Relaxed structures from a DFT study of SiF adsorbed on Si-terminated MnP-type RhSi(011) (axes b < a < c)

They can include metastable forms and reference structures, such as a clean host or a free molecule. Learned potentials proposed many of the starting structures, and made any amorphous part.

A slab (FRh48Si49), relaxed in rev-vdW-DF2 with the first 48 atoms held:
98
Lattice="13.2151 0 0 -5.5688 11.9845 0 0 0 22.5" pbc="T T F"
Si 12.645 1.027 6
Si 5.431 1.414 6
Si 7.949 4.023 6
Si 0.735 4.41 6
Si 3.253 7.019 6
Si 9.255 7.406 6
Si -1.443 10.016 6
Si 4.559 10.403 6
Rh 10.353 0.718 6.726
Rh 1.421 2.201 6.726
Rh 5.657 3.714 6.726
Rh 9.94 5.197 6.726
Rh 0.961 6.71 6.726
Rh 5.244 8.194 6.726
Rh -3.735 9.707 6.726
Rh 0.548 11.19 6.726
Rh 3.475 0.243 6.992
Rh 7.711 1.756 6.992
Rh -1.221 3.239 6.992
Rh 3.015 4.752 6.992
Rh 7.298 6.235 6.992
Rh -1.681 7.748 6.992
Rh 2.602 9.231 6.992
Rh 6.838 10.744 6.992
Si 3.701 2.543 7.718
Si 9.702 2.93 7.718
Si -0.995 5.539 7.718
Si 5.006 5.926 7.718
Si 7.524 8.535 7.718
Si 0.31 8.922 7.718
Si 2.828 11.531 7.718
Si -4.386 11.918 7.718
Si 0.161 2.173 8.795
Si 6.162 2.559 8.795
Si 8.68 5.169 8.795
Si 1.466 5.556 8.795
Si 3.984 8.165 8.795
Si -3.23 8.552 8.795
Si -0.712 11.161 8.795
Si 5.289 11.548 8.795
Rh 6.848 0.35 9.521
Rh 11.084 1.863 9.521
Rh 2.152 3.346 9.521
Rh 6.388 4.859 9.521
Rh -2.544 6.343 9.521
Rh 1.692 7.856 9.521
Rh 5.975 9.339 9.521
Rh -3.004 10.852 9.521
Rh 4.218 1.396 9.737
Rh 8.453 2.924 9.737
Rh 3.748 5.918 9.739
Rh 8.045 7.391 9.735
Rh -0.947 8.913 9.739
Rh -0.479 4.387 9.766
Rh 3.365 10.412 9.768
Rh 7.575 11.882 9.756
Si 9.12 0.718 10.509
Si 1.919 1.09 10.504
Si 4.431 3.706 10.483
Si 10.45 4.085 10.514
Si -0.27 6.707 10.491
Si 5.756 7.084 10.484
Si 8.258 9.678 10.498
Si 1.064 10.073 10.494
Si 11.736 0.834 11.48
Si 5.626 0.475 11.664
Si 0.92 3.455 11.685
Si 7.031 3.798 11.669
Si 9.454 6.488 11.667
Si 2.325 6.807 11.665
Si 4.784 9.481 11.669
Si -2.363 9.799 11.652
Rh 3.298 0.208 12.271
Rh 7.74 1.577 12.286
Rh 3.015 4.581 12.273
Rh 7.156 6.179 12.271
Rh -1.675 7.601 12.292
Rh 2.471 9.189 12.296
Rh -1.364 3.132 12.374
Rh 5.024 2.647 12.503
Rh 9.257 4.184 12.529
Rh 0.324 5.65 12.507
Rh 4.552 7.173 12.504
Rh 8.826 8.676 12.542
Rh -0.144 10.179 12.517
Rh 6.801 10.635 12.493
Rh 4.229 11.662 12.62
Rh 0.664 1.151 12.695
Si 5.251 4.958 13.029
Si 0.564 7.961 13.043
Si 2.713 2.368 13.082
Si -1.974 5.367 13.062
Si 6.534 8.328 13.104
Si -4.08 10.938 13.082
Si 1.862 11.348 13.069
Si 9.92 1.998 13.158
Si 11.844 0.472 13.967
F 11.854 0.396 15.581

A slab (FRh48Si49), relaxed in rev-vdW-DF2 with the first 48 atoms held:
98
Lattice="13.2151 0 0 -5.5688 11.9845 0 0 0 22.5" pbc="T T F"
Si 12.645 1.027 6
Si 5.431 1.414 6
Si 7.949 4.023 6
Si 0.735 4.41 6
Si 3.253 7.019 6
Si 9.255 7.406 6
Si -1.443 10.016 6
Si 4.559 10.403 6
Rh 10.353 0.718 6.726
Rh 1.421 2.201 6.726
Rh 5.657 3.714 6.726
Rh 9.94 5.197 6.726
Rh 0.961 6.71 6.726
Rh 5.244 8.194 6.726
Rh -3.735 9.707 6.726
Rh 0.548 11.19 6.726
Rh 3.475 0.243 6.992
Rh 7.711 1.756 6.992
Rh -1.221 3.239 6.992
Rh 3.015 4.752 6.992
Rh 7.298 6.235 6.992
Rh -1.681 7.748 6.992
Rh 2.602 9.231 6.992
Rh 6.838 10.744 6.992
Si 3.701 2.543 7.718
Si 9.702 2.93 7.718
Si -0.995 5.539 7.718
Si 5.006 5.926 7.718
Si 7.524 8.535 7.718
Si 0.31 8.922 7.718
Si 2.828 11.531 7.718
Si -4.386 11.918 7.718
Si 0.161 2.173 8.795
Si 6.162 2.559 8.795
Si 8.68 5.169 8.795
Si 1.466 5.556 8.795
Si 3.984 8.165 8.795
Si -3.23 8.552 8.795
Si -0.712 11.161 8.795
Si 5.289 11.548 8.795
Rh 6.848 0.35 9.521
Rh 11.084 1.863 9.521
Rh 2.152 3.346 9.521
Rh 6.388 4.859 9.521
Rh -2.544 6.343 9.521
Rh 1.692 7.856 9.521
Rh 5.975 9.339 9.521
Rh -3.004 10.852 9.521
Rh 4.226 1.4 9.739
Rh 8.438 2.92 9.733
Rh -0.466 4.401 9.741
Rh 8.043 7.39 9.736
Rh -0.955 8.908 9.727
Rh 3.347 10.383 9.718
Rh 7.569 11.907 9.739
Rh 3.755 5.924 9.752
Si 9.119 0.709 10.475
Si 1.935 1.08 10.483
Si 4.418 3.705 10.503
Si 10.447 4.083 10.482
Si -0.286 6.721 10.495
Si 5.744 7.088 10.493
Si 8.255 9.695 10.489
Si 1.037 10.081 10.47
Si 2.265 6.765 11.596
Si 4.781 9.447 11.629
Si 5.623 0.432 11.676
Si 11.712 0.795 11.668
Si 0.928 3.438 11.657
Si 6.999 3.788 11.667
Si 9.436 6.462 11.671
Si -2.357 9.763 11.679
Rh 2.518 9.136 12.207
Rh 3.331 0.157 12.261
Rh 7.704 1.566 12.263
Rh -1.387 3.164 12.263
Rh 3.008 4.572 12.306
Rh 7.094 6.184 12.252
Rh -1.675 7.553 12.301
Rh 6.837 10.563 12.279
Rh 0.319 5.604 12.449
Rh 0.724 1.155 12.502
Rh 5.016 2.633 12.516
Rh 9.22 4.167 12.496
Rh 8.83 8.629 12.508
Rh -0.118 10.085 12.509
Rh 4.145 11.62 12.48
Rh 4.469 7.155 12.707
Si 9.931 1.947 13.029
Si -4.139 10.93 13.039
Si 1.847 11.299 13.049
Si 2.713 2.333 13.063
Si 5.233 4.937 13.078
Si -1.987 5.334 13.057
Si 6.523 8.342 13.091
Si 0.556 7.863 13.322
Si 2.758 7.861 14.241
F 3.151 8.577 15.64

A slab (FRh48Si49), relaxed in rev-vdW-DF2 with the first 48 atoms held:
98
Lattice="13.2151 0 0 -5.5688 11.9845 0 0 0 22.5" pbc="T T F"
Si 12.645 1.027 6
Si 5.431 1.414 6
Si 7.949 4.023 6
Si 0.735 4.41 6
Si 3.253 7.019 6
Si 9.255 7.406 6
Si -1.443 10.016 6
Si 4.559 10.403 6
Rh 10.353 0.718 6.726
Rh 1.421 2.201 6.726
Rh 5.657 3.714 6.726
Rh 9.94 5.197 6.726
Rh 0.961 6.71 6.726
Rh 5.244 8.194 6.726
Rh -3.735 9.707 6.726
Rh 0.548 11.19 6.726
Rh 3.475 0.243 6.992
Rh 7.711 1.756 6.992
Rh -1.221 3.239 6.992
Rh 3.015 4.752 6.992
Rh 7.298 6.235 6.992
Rh -1.681 7.748 6.992
Rh 2.602 9.231 6.992
Rh 6.838 10.744 6.992
Si 3.701 2.543 7.718
Si 9.702 2.93 7.718
Si -0.995 5.539 7.718
Si 5.006 5.926 7.718
Si 7.524 8.535 7.718
Si 0.31 8.922 7.718
Si 2.828 11.531 7.718
Si -4.386 11.918 7.718
Si 0.161 2.173 8.795
Si 6.162 2.559 8.795
Si 8.68 5.169 8.795
Si 1.466 5.556 8.795
Si 3.984 8.165 8.795
Si -3.23 8.552 8.795
Si -0.712 11.161 8.795
Si 5.289 11.548 8.795
Rh 6.848 0.35 9.521
Rh 11.084 1.863 9.521
Rh 2.152 3.346 9.521
Rh 6.388 4.859 9.521
Rh -2.544 6.343 9.521
Rh 1.692 7.856 9.521
Rh 5.975 9.339 9.521
Rh -3.004 10.852 9.521
Rh 4.225 1.399 9.738
Rh 8.44 2.917 9.733
Rh -0.469 4.396 9.737
Rh 3.755 5.922 9.742
Rh 8.043 7.392 9.735
Rh -0.949 8.908 9.727
Rh 7.572 11.907 9.736
Rh 3.334 10.373 9.781
Si 9.124 0.717 10.489
Si 1.936 1.083 10.489
Si 4.428 3.707 10.493
Si 10.448 4.08 10.482
Si -0.265 6.704 10.474
Si 5.748 7.088 10.5
Si 8.26 9.7 10.488
Si 1.041 10.076 10.478
Si 2.329 6.809 11.627
Si 4.768 9.472 11.641
Si 5.638 0.477 11.662
Si 11.723 0.805 11.665
Si 0.943 3.463 11.662
Si 7.011 3.806 11.659
Si 9.431 6.462 11.661
Si -2.35 9.804 11.663
Rh 3.345 0.178 12.281
Rh 7.723 1.604 12.287
Rh -1.366 3.178 12.265
Rh 3.029 4.599 12.283
Rh 7.121 6.178 12.275
Rh -1.68 7.581 12.256
Rh 6.853 10.577 12.284
Rh 0.737 1.175 12.512
Rh 5.024 2.65 12.516
Rh 9.239 4.174 12.504
Rh 0.327 5.64 12.489
Rh 8.861 8.643 12.505
Rh 2.513 9.128 12.538
Rh -0.099 10.153 12.523
Rh 4.153 11.641 12.501
Rh 4.537 7.178 12.694
Si 9.958 1.965 13.04
Si -1.98 5.349 13.035
Si -4.125 10.949 13.045
Si 2.725 2.357 13.062
Si 5.257 4.93 13.09
Si 0.514 7.921 13.052
Si 6.588 8.354 13.052
Si 1.851 11.387 13.077
Si 3.588 8.327 14.446
F 4.255 9.38 15.483

A slab (FRh48Si49), relaxed in rev-vdW-DF2 with the first 48 atoms held:
98
Lattice="13.2151 0 0 -5.5688 11.9845 0 0 0 22.5" pbc="T T F"
Si 12.645 1.027 6
Si 5.431 1.414 6
Si 7.949 4.023 6
Si 0.735 4.41 6
Si 3.253 7.019 6
Si 9.255 7.406 6
Si -1.443 10.016 6
Si 4.559 10.403 6
Rh 10.353 0.718 6.726
Rh 1.421 2.201 6.726
Rh 5.657 3.714 6.726
Rh 9.94 5.197 6.726
Rh 0.961 6.71 6.726
Rh 5.244 8.194 6.726
Rh -3.735 9.707 6.726
Rh 0.548 11.19 6.726
Rh 3.475 0.243 6.992
Rh 7.711 1.756 6.992
Rh -1.221 3.239 6.992
Rh 3.015 4.752 6.992
Rh 7.298 6.235 6.992
Rh -1.681 7.748 6.992
Rh 2.602 9.231 6.992
Rh 6.838 10.744 6.992
Si 3.701 2.543 7.718
Si 9.702 2.93 7.718
Si -0.995 5.539 7.718
Si 5.006 5.926 7.718
Si 7.524 8.535 7.718
Si 0.31 8.922 7.718
Si 2.828 11.531 7.718
Si -4.386 11.918 7.718
Si 0.161 2.173 8.795
Si 6.162 2.559 8.795
Si 8.68 5.169 8.795
Si 1.466 5.556 8.795
Si 3.984 8.165 8.795
Si -3.23 8.552 8.795
Si -0.712 11.161 8.795
Si 5.289 11.548 8.795
Rh 6.848 0.35 9.521
Rh 11.084 1.863 9.521
Rh 2.152 3.346 9.521
Rh 6.388 4.859 9.521
Rh -2.544 6.343 9.521
Rh 1.692 7.856 9.521
Rh 5.975 9.339 9.521
Rh -3.004 10.852 9.521
Rh 8.445 2.922 9.739
Rh -0.475 4.394 9.735
Rh 3.749 5.917 9.739
Rh 3.346 10.384 9.738
Rh 7.58 11.912 9.738
Rh 4.217 1.391 9.766
Rh 8.061 7.416 9.768
Rh -0.944 8.885 9.755
Si 9.126 0.71 10.483
Si 1.931 1.089 10.514
Si 4.426 3.711 10.491
Si 10.452 4.088 10.485
Si -0.261 6.681 10.498
Si 5.76 7.077 10.493
Si 8.247 9.706 10.508
Si 1.046 10.079 10.505
Si -2.349 9.823 11.48
Si 5.615 0.459 11.686
Si 11.727 0.803 11.668
Si 0.935 3.493 11.666
Si 7.021 3.811 11.665
Si 9.481 6.486 11.67
Si 2.333 6.804 11.651
Si 4.752 9.464 11.663
Rh 7.711 1.586 12.273
Rh -1.362 3.183 12.271
Rh 3.021 4.606 12.293
Rh 7.168 6.194 12.296
Rh 2.425 9.197 12.272
Rh 6.867 10.566 12.285
Rh 3.331 0.136 12.377
Rh 0.737 1.19 12.529
Rh 5.021 2.655 12.507
Rh 9.248 4.178 12.504
Rh 0.307 5.68 12.543
Rh 4.552 7.183 12.517
Rh -1.717 7.639 12.493
Rh 4.152 11.637 12.504
Rh 8.927 8.669 12.624
Rh -0.208 10.139 12.699
Si 9.947 1.963 13.029
Si 5.261 4.966 13.043
Si 2.722 2.373 13.062
Si -1.985 5.333 13.104
Si 0.617 7.942 13.083
Si 6.558 8.353 13.068
Si 1.841 11.357 13.082
Si -4.17 10.989 13.153
Si -2.24 9.46 13.965
F -2.244 9.39 15.578
